Relaxed structures: Pt3Tc on amorphous SiO2

The learned potential PET-MAD made the oxide and the electrode by melting and quenching. DFT then relaxed the atoms toward forces of 0.1 eV/Å.

A periodic stack of oxide and electrode (O68Pt62Si34Tc20), relaxed in r2SCAN:
184
Lattice="10.5 0 0 0 10.5 0 0 0 25.2025" pbc="T T T"
O 8.66 2.711 0.517
Si 6.292 4.875 0.45
Si 3.57 5.962 0.596
O 5.119 9.696 0.682
O 7.674 9.829 0.813
Si 3.839 0.205 0.93
O 2.726 4.588 0.852
Si 0.039 7.149 1
O 8.913 7.221 1.028
O 0.413 5.578 1.094
O 5.068 5.676 1.08
O 0.638 2.87 1.272
O 2.547 9.792 1.266
O 3.037 7.198 1.448
O 7.502 4.931 1.525
Si 1.307 4.334 1.597
Si 9.651 2.336 1.741
O 9.495 0.733 2.112
O 3.966 1.289 2.136
Si 8.133 6.292 2.104
Si 2.348 8.463 2.143
O 0.765 8.059 2.156
Si 8.012 10.497 2.264
O 7.08 1.27 2.617
O 6.91 7.095 2.777
O 9.227 3.256 2.993
O 1.448 4.352 3.214
O 9.318 6.062 3.169
O 5.444 3.143 3.425
O 7.722 9.441 3.497
Si 4.243 1.992 3.586
O 3.12 8.792 3.555
Si 6.551 2.016 3.956
O 3.219 6.291 4.056
Si 7.055 8.047 4.071
O 2.873 2.448 4.322
O 5.286 1.075 4.524
Si 3.873 7.736 4.549
Si 9.216 3.283 4.61
Si 1.655 3.502 4.585
O 5.484 8.047 4.657
Si 9.414 6.271 4.766
O 7.815 2.438 4.91
O 0.242 2.768 4.996
O 0.476 6.686 5.098
O 8.202 7.364 5.06
O 9.065 4.758 5.273
Si 2.056 6.248 5.267
O 2.026 4.665 5.695
O 2.939 7.55 5.963
Pt 5.145 0.309 7.701
Pt 2.824 9.239 7.654
Pt 6.61 2.584 7.843
Pt 6.386 5.298 7.91
Pt 6.297 8.206 7.918
Pt 8.845 1.477 8.135
Pt 4.128 2.957 8.064
Pt 8.597 6.809 8.087
Pt 8.673 9.378 8.139
Pt 8.774 4.094 8.271
Pt 0.503 0.104 8.517
Pt 0.457 8.006 8.593
Pt 2.343 4.573 8.724
Pt 0.503 2.782 8.983
Pt 2.96 0.872 9.127
Pt 2.761 7.057 9.293
Tc 6.775 0.433 9.605
Pt 0.032 5.576 9.626
Pt 4.609 9.091 9.855
Tc 5.769 3.842 9.955
Pt 5.154 6.357 10.109
Pt 7.836 5.633 10.293
Pt 7.399 8.431 10.355
Tc 1.988 9.311 10.451
Pt 9.139 1.565 10.722
Pt 3.509 2.839 10.768
Pt 9.917 9.551 10.819
Tc 5.843 1.587 11.178
Tc 2.475 5.261 11.161
Pt 1.232 1.283 11.364
Pt 0.212 3.713 11.612
Pt 7.597 3.394 11.703
Pt 0.705 7.291 11.652
Tc 3.382 7.602 11.806
Pt 3.632 0.293 11.895
Pt 4.819 4.909 12.341
Pt 5.833 9.277 12.339
Tc 6.657 6.79 12.351
Pt 9.123 5.924 12.564
Pt 7.829 0.906 12.822
Pt 8.475 8.722 12.795
Tc 1.317 9.567 12.826
Pt 2.741 3.317 13.248
Pt 1.109 5.348 13.541
Pt 5.314 1.056 13.81
Pt 9.466 2.995 13.942
Pt 7.301 4.707 13.979
Pt 1.131 1.37 14.125
Pt 2.305 7.584 14.171
Pt 4.929 7.63 14.181
Tc 10.151 7.55 14.439
Pt 5.076 3.568 14.548
Pt 3.287 9.996 14.536
Pt 9.551 10.393 14.727
Tc 6.983 9.834 14.85
Pt 7.44 7.169 15.001
Tc 7.461 1.812 15.22
Tc 9.563 5.189 15.361
Pt 3.656 5.632 15.452
Tc 1.318 3.731 15.6
Pt 3.292 1.882 15.698
Pt 1.135 9.076 15.98
Tc 1.164 6.275 16.162
Tc 10.178 1.968 16.388
Tc 6.12 5.181 16.524
Pt 3.915 8.134 16.603
Tc 9.093 8.566 16.567
Pt 5.262 0.001 16.698
Pt 5.665 2.581 16.963
Tc 7.975 0.271 17.087
Pt 8.081 3.445 17.187
Pt 8.377 6.209 17.449
Pt 6.609 8.299 17.444
Pt 3.497 3.906 17.458
Pt 2.74 10.496 17.558
Tc 1.571 2.19 17.688
Pt 10.466 4.416 17.734
Pt 0.057 10.365 17.936
Tc 4.899 6.214 17.962
Pt 0.097 7.516 18.242
Pt 2.113 5.771 18.492
Pt 2.518 8.306 18.822
O 7.267 0.454 18.915
Si 6.469 8.315 19.747
O 9.126 1.907 19.932
O 1.468 1.961 20.047
O 5.901 6.704 19.953
Si 7.613 1.349 20.18
O 4.098 2.352 20.29
O 6.689 2.667 20.384
Si 10.463 1.948 20.768
O 1.271 5.435 20.758
O 5.551 9.31 20.791
O 7.696 8.395 20.942
Si 2.771 1.973 21.098
Si 5.318 3.041 21.116
O 5.078 4.633 21.185
Si 5.98 5.948 21.407
O 7.48 0.488 21.574
O 10.39 3.335 21.624
O 0.065 0.619 21.656
O 2.899 7.175 21.845
Si 6.841 9.508 21.836
Si 1.179 4.252 21.93
O 7.464 5.475 21.871
Si 1.422 6.591 21.934
O 3.018 0.654 21.98
O 2.41 3.223 22.088
O 0.384 7.797 22.121
O 5.375 7.007 22.477
O 5.19 2.483 22.643
Si 3.934 7.464 23.047
O 1.198 5.402 23.09
Si 10.465 0.36 23.238
O 7.62 2.747 23.3
Si 8.117 5.645 23.355
O 8.75 7.103 23.43
O 3.723 9.03 23.43
Si 2.942 10.458 23.442
Si 10.005 8.073 23.467
O 6.616 9.308 23.469
O 9.47 9.61 23.491
O 9.232 4.532 23.825
O 1.374 10.32 23.782
O 10.062 1.793 23.864
Si 6.161 2.442 23.923
Si 8.966 2.954 24.155
O 3.591 6.464 24.263
O 6.859 5.638 24.355
O 6.282 1.045 24.636
O 3.546 0.86 24.66
O 0.444 7.757 24.753
Si 6.446 10.002 24.957
O 5.764 3.45 25.122

A periodic stack of oxide and electrode (O68Pt62Si34Tc20), relaxed in r2SCAN:
184
Lattice="10.5 0 0 0 10.5 0 0 0 27.1336" pbc="T T T"
O 7.025 6.311 0.014
O 5.491 4.144 0.257
Si 3.695 7.27 0.394
Si 5.389 2.59 0.693
O 6.914 2.058 0.808
O 9.577 2.758 0.805
Si 0.455 3.632 0.891
Si 6.043 5.484 0.984
O 7.416 8.781 1.008
O 1.796 2.762 1.166
O 4.776 6.447 1.273
O 2.998 8.361 1.347
Si 8.342 2.032 1.585
O 8.746 0.483 1.767
O 2.659 0.434 1.883
O 4.408 2.482 1.986
Si 2.847 2.014 2.146
O 0.248 4.679 2.106
Si 8.199 9.529 2.209
O 6.909 5.056 2.284
Si 2.771 9.448 2.506
O 9.448 8.583 2.574
O 8.045 2.756 3.01
O 1.428 9.05 3.287
Si 7.579 4.229 3.513
O 7.222 9.728 3.476
Si 0.012 5.151 3.632
O 3.97 9.486 3.591
O 2.506 2.405 3.672
O 0.355 6.709 3.744
Si 0.086 8.275 3.669
O 8.947 4.934 4.046
O 5.075 6.424 4.238
O 6.414 4.114 4.649
O 1.087 4.425 4.6
O 0.262 0.806 4.692
Si 2.331 3.444 4.898
Si 5.142 5.017 5.112
O 10.069 8.781 5.129
Si 6.965 9.752 5.075
O 3.745 4.199 5.164
Si 4.095 9.779 5.183
O 5.551 0.007 5.38
Si 5.4 7.306 5.616
O 6.77 8.192 5.553
O 2.809 0.097 5.698
Si 9.854 10.301 5.665
O 8.249 10.496 5.775
Si 1.441 0.945 5.877
O 4.189 8.336 5.938
O 1.882 2.479 6.139
O 5.462 5.903 6.491
O 0.38 0.178 6.925
Pt 9.434 7.638 7.748
Pt 2.782 5.012 9.11
Pt 2.8 2.378 9.155
Pt 2.652 7.667 9.173
Pt 7.611 3.701 9.278
Pt 7.819 6.317 9.336
Pt 2.717 10.271 9.338
Pt 7.914 1.112 9.358
Pt 5.146 6.287 9.441
Pt 7.95 9.011 9.372
Pt 0.192 0.992 9.509
Pt 5.179 1.105 9.497
Pt 0.364 3.631 9.458
Pt 0.344 6.266 9.483
Pt 5.153 8.954 9.498
Tc 5.08 3.722 9.594
Tc 0.175 8.887 9.622
Pt 6.614 2.416 11.524
Pt 9.228 2.415 11.464
Pt 6.606 5.033 11.513
Pt 9.24 5.025 11.48
Pt 6.598 7.66 11.508
Pt 9.222 7.659 11.529
Pt 6.59 10.285 11.49
Pt 1.367 2.392 11.646
Pt 3.973 2.38 11.584
Pt 1.339 5.024 11.619
Pt 3.955 5.035 11.577
Pt 1.325 7.65 11.645
Pt 3.934 7.693 11.566
Pt 9.232 10.275 11.561
Pt 1.361 10.274 11.651
Tc 3.952 10.295 11.656
Tc 7.974 3.723 13.538
Tc 10.461 3.783 13.631
Pt 7.957 6.354 13.631
Pt 5.268 9.002 13.641
Pt 0.025 1.093 13.709
Tc 2.661 1.098 13.746
Pt 5.24 1.092 13.684
Pt 7.881 1.122 13.691
Pt 2.643 3.711 13.689
Pt 5.321 3.712 13.703
Tc 0.051 6.296 13.7
Pt 2.655 6.348 13.692
Pt 5.291 6.355 13.667
Pt 2.658 9.019 13.711
Pt 7.901 8.989 13.74
Pt 10.498 8.959 13.795
Pt 9.152 2.442 15.647
Pt 1.322 2.466 15.62
Tc 1.363 5.056 15.64
Pt 9.24 5.087 15.634
Tc 6.542 2.432 15.749
Tc 4.006 2.451 15.685
Tc 3.936 4.968 15.686
Pt 6.581 4.995 15.711
Pt 3.969 7.621 15.743
Tc 1.334 10.323 15.748
Pt 1.294 7.634 15.752
Pt 6.611 7.656 15.771
Pt 3.965 10.328 15.806
Tc 9.214 7.683 15.868
Pt 6.563 10.325 15.864
Tc 9.209 10.267 15.883
Pt 0.063 1.223 17.686
Pt 2.704 1.259 17.739
Tc 0.012 6.218 17.684
Pt 2.689 6.227 17.73
Tc 5.299 6.367 17.741
Pt 0.032 8.975 17.723
Tc 7.874 8.96 17.656
Pt 7.942 1.286 17.806
Tc 5.318 1.515 17.779
Pt 7.929 6.27 17.788
Tc 5.271 8.663 17.797
Pt 2.703 8.963 17.806
Tc 6.587 3.635 17.883
Pt 1.324 3.828 17.974
Pt 3.976 3.772 17.982
Pt 9.134 3.81 18.052
Pt 6.221 10.286 19.425
O 0.298 6.446 19.888
O 1.122 1.091 20.602
O 0.658 3.856 20.839
O 1.893 8.851 20.904
Si 0.814 7.613 21.01
Si 0.095 5.332 21.157
Si 0.48 2.348 21.443
O 9.913 8.271 21.485
Si 1.75 10.384 21.536
O 9.419 2.048 21.607
O 9.099 5.248 21.77
O 1.06 6.343 22.064
O 3.063 0.619 22.182
O 6.838 1.847 22.196
O 3.941 5.945 22.386
O 8.491 10.162 22.41
Si 8.339 1.249 22.486
O 6.749 6.402 22.515
Si 9.803 9.287 22.733
O 0.66 10.174 22.738
O 3.677 3.322 22.823
O 1.258 2.387 22.878
Si 8.027 5.497 22.975
Si 2.81 1.966 23.114
Si 5.278 6.481 23.205
O 7.356 4.137 23.491
Si 3.675 4.781 23.555
Si 6.957 2.611 23.674
O 5.056 7.977 23.758
O 8.327 1.774 24.054
O 8.794 6.155 24.228
O 9.729 8.586 24.159
O 5.034 5.303 24.358
O 3.172 1.535 24.624
O 5.703 2.345 24.613
O 2.442 4.827 24.603
Si 9.728 7.218 25.006
O 5.093 10.275 24.973
Si 4.647 1.286 25.24
O 0.712 6.649 25.192
Si 5.33 8.701 25.176
O 6.865 8.444 25.603
Si 1.644 5.512 25.85
O 4.37 8.092 26.312
O 9.156 7.582 26.473
O 0.724 4.423 26.63
O 4.597 1.64 26.795
O 2.64 6.211 26.912
Si 7.61 7.789 26.881

A periodic stack of oxide and electrode (O68Pt62Si34Tc20), relaxed in r2SCAN:
184
Lattice="10.5 0 0 0 10.5 0 0 0 27.8853" pbc="T T T"
O 4.604 1.361 0.249
O 7.638 8.312 0.782
Si 9.039 7.5 0.992
Si 6.157 8.781 1.206
O 2.506 0.206 1.259
Si 5.194 1.209 1.74
O 9.961 8.601 1.689
O 5.995 10.306 1.844
O 9.252 6.154 1.917
O 5.824 2.641 2.289
O 5.816 7.625 2.26
O 0.383 0.296 2.499
O 1.39 5.942 2.514
O 3.554 4.266 2.595
Si 1.984 0.612 2.771
O 3.896 1.494 2.822
Si 9.928 9.61 2.921
Si 10.347 5.572 2.986
Si 4.461 3.048 3.161
O 10.289 3.958 3.172
Si 2.761 5.532 3.293
O 8.465 10.192 3.398
O 1.587 2.058 3.498
O 3.825 6.722 3.529
Si 5.346 7.239 3.718
O 2.531 9.973 3.832
Si 0.227 2.718 4.136
O 0.012 8.844 4.219
O 9.35 1.902 4.437
O 6.302 6.144 4.477
O 9.997 6.173 4.451
O 5.509 8.585 4.614
O 4.699 3.328 4.713
Si 8.395 0.622 4.751
O 2.262 5.154 4.765
O 6.841 1.001 5.139
Si 2.826 9.938 5.429
O 3.97 0.619 5.568
O 0.78 3.16 5.613
Si 10.42 9.263 5.776
O 9.145 10.274 5.947
Si 9.848 6.318 6.049
Si 5.507 0.845 6.114
Si 1.7 4.406 6.062
Si 6.65 6.002 6.077
Si 5.19 8.592 6.215
O 3.553 8.652 6.175
O 1.346 9.991 6.152
Si 4.678 3.598 6.32
O 8.262 5.927 6.364
O 10.125 7.852 6.538
O 5.796 4.734 6.619
O 0.577 5.427 6.745
O 3.132 3.96 6.787
O 5.951 7.296 6.823
O 5.794 9.94 6.904
O 5.306 2.225 6.953
Pt 0.772 8.253 9.441
Pt 0.69 0.365 9.508
Pt 0.756 2.972 9.54
Pt 0.726 5.6 9.51
Pt 6.001 4.283 9.732
Pt 8.756 4.337 9.745
Pt 5.752 6.899 9.714
Pt 3.162 9.543 9.743
Pt 3.212 1.693 9.82
Pt 5.976 1.681 9.765
Pt 8.731 1.702 9.8
Pt 3.255 4.356 9.848
Pt 8.735 6.948 9.813
Pt 5.907 9.54 9.812
Pt 8.703 9.591 9.817
Tc 3.142 6.983 9.913
Pt 7.303 5.669 11.739
Tc 7.285 8.273 11.747
Pt 7.247 0.366 11.831
Tc 2.007 3.035 11.839
Pt 7.256 3.017 11.846
Pt 4.654 5.645 11.836
Tc 9.898 5.634 11.838
Pt 1.977 0.4 11.892
Pt 4.631 0.391 11.919
Tc 9.84 0.398 11.868
Pt 4.635 2.997 11.879
Pt 9.918 3.044 11.864
Pt 1.976 5.631 11.868
Pt 2.033 8.26 11.872
Pt 4.658 8.285 11.866
Pt 9.913 8.266 11.855
Tc 8.52 9.541 13.739
Pt 8.498 1.642 13.892
Pt 0.654 1.745 13.9
Pt 8.603 4.347 13.943
Pt 0.718 4.359 13.944
Pt 5.982 6.943 13.918
Pt 8.571 6.941 13.862
Pt 0.653 9.627 13.879
Pt 3.273 1.748 13.953
Tc 5.879 1.663 14.045
Pt 5.977 4.285 14.002
Pt 3.343 4.351 13.963
Pt 0.696 6.96 13.95
Pt 3.36 7.056 13.978
Pt 5.92 9.57 14.02
Tc 3.297 9.633 14.056
Tc 1.956 0.434 15.801
Tc 4.552 0.37 15.899
Pt 9.901 8.278 15.938
Tc 2.131 8.373 15.861
Pt 9.848 0.371 15.962
Tc 4.703 2.936 15.972
Pt 7.281 2.915 16.026
Tc 7.314 5.584 16.008
Pt 2.041 5.743 16.032
Pt 4.673 5.764 15.956
Pt 7.147 8.181 16.026
Pt 7.179 0.29 16.149
Pt 9.949 3.04 16.052
Tc 9.892 5.669 16.125
Pt 2.126 3.012 16.194
Tc 3.389 7.514 17.68
Pt 5.353 9.283 17.843
Tc 8.715 1.652 17.901
Tc 5.982 4.144 17.935
Tc 0.71 4.573 17.939
Tc 8.545 4.178 18.027
Pt 8.482 6.939 17.981
Pt 2.895 10.098 18.036
Tc 0.973 6.977 18.067
Pt 5.856 6.642 18.151
Pt 0.561 0.735 18.316
Pt 4.845 1.673 18.256
Pt 3.513 4.983 18.286
Pt 9.979 8.963 18.625
Pt 2.429 2.539 18.76
Pt 7.438 10.349 18.914
Pt 7.104 2.6 19.56
Pt 10.274 2.888 19.6
Pt 9.897 5.656 19.801
Si 10.357 8.884 20.846
O 7.369 10.038 20.871
O 6.547 7.521 21.347
O 1.282 8.261 21.364
O 10.385 10.445 21.354
O 9.129 8.149 21.67
Si 7.592 8.735 21.754
O 2.325 5.909 21.878
O 3.942 7.912 21.942
O 4.899 5.431 21.967
Si 5.29 7.007 22.215
Si 2.379 7.501 22.236
O 0.692 2.123 22.419
O 2.965 3.485 22.571
Si 3.467 5.019 22.628
Si 0.143 0.634 22.758
O 7.293 9.117 23.318
Si 1.594 3.091 23.352
O 9.394 0.561 23.843
O 0.74 4.411 23.78
O 5.702 7.142 23.786
O 2.109 7.617 23.845
O 1.111 10.269 23.79
O 3.554 5.48 24.199
Si 6.561 8.311 24.504
O 1.946 2.312 24.722
Si 10.396 10.277 24.918
Si 2.757 6.659 24.995
O 9.667 6.014 25.129
Si 0.407 4.974 25.277
O 9.997 8.8 25.42
O 5.536 9.244 25.355
O 7.651 7.662 25.512
Si 9.213 7.419 25.83
O 1.623 5.884 25.857
O 3.625 7.547 26.022
O 0.2 0.841 26.118
Si 1.1 2.212 26.105
O 0.257 3.62 26.215
Si 4.389 8.905 26.452
O 3.32 10.121 26.651
O 2.19 2.015 27.278
O 9.504 7.139 27.391
Si 3.115 0.784 27.769
O 5.128 8.672 27.87
